Relaxed point defects in Y2Al2C3 (C2/m)

Each is one defect in a periodic cell, named by the atoms that it adds and removes. Nearby atoms may have rearranged, and its site needn't be the most stable one. Unless it was free, the lattice is the bulk crystal's, which may come from another functional.

One Al vacancy (Al17C27Y18), relaxed in r2SCAN:
62
Lattice="8.6155 0 5.358 -0.6044 -5.2201 9.8639 -9.8243 -20.8803 14.3699" pbc="T T T"
C 0.203 -3.462 3.67
C 2.657 -1.751 5.087
Al 4.644 -1.766 5.349
C -0.8 -5.218 6.205
Y -3.356 -8.665 6.536
Y 2.738 -3.515 6.833
Y -0.656 -7.007 7.983
C -3.04 -10.423 8.464
C 2.992 -5.222 8.585
Al -2.55 -8.648 9.6
C -0.536 -8.589 9.851
Al 3.297 -6.819 9.859
C 5.333 -3.475 10.135
Al 1.469 -8.725 10.161
Al 7.323 -3.483 10.425
C -4.05 -12.211 10.969
Y -6.512 -15.688 11.344
C 2.121 -7.191 11.418
Y -0.184 -6.674 11.46
Y -0.546 -10.322 11.624
Y 5.401 -5.22 11.884
Y -4.031 -13.923 12.923
Y 1.981 -12.164 13.199
Y 2.01 -8.728 13.224
C -6.371 -17.448 13.256
C -0.41 -12.175 13.51
C 5.559 -6.956 13.802
Al -5.855 -15.722 14.363
C -3.879 -12.174 14.633
C -3.887 -15.672 14.656
Al 0.082 -13.937 14.665
Al 0.079 -10.447 14.665
Al -1.923 -12.198 14.898
C 2.071 -10.493 14.928
Al -1.917 -15.64 14.955
Al 4.071 -10.44 15.214
C -8.122 -20.177 15.573
C -7.396 -19.104 15.726
C -1.425 -13.9 16.07
C 4.548 -8.701 16.319
Y -3.847 -17.407 16.392
Y 2.125 -12.176 16.719
Y -7.137 -20.934 17.738
Y -1.292 -15.636 17.957
Y 4.733 -10.466 18.21
C -3.638 -19.158 18.329
C 2.274 -13.951 18.577
Al -9.163 -22.622 19.148
Al -3.232 -20.909 19.439
C -7.158 -19.158 19.413
Al -3.198 -17.399 19.417
Al -5.169 -19.142 19.72
C -1.22 -17.427 19.738
Al 0.733 -17.324 19.962
C -4.733 -20.89 20.841
C 1.25 -15.709 21.121
Y -1.472 -19.014 21.592
Y -4.413 -22.63 22.714
C -1.037 -20.872 23.42
Al -6.466 -24.439 24.103
C -2.027 -22.631 25.956
Y -1.831 -24.333 27.813
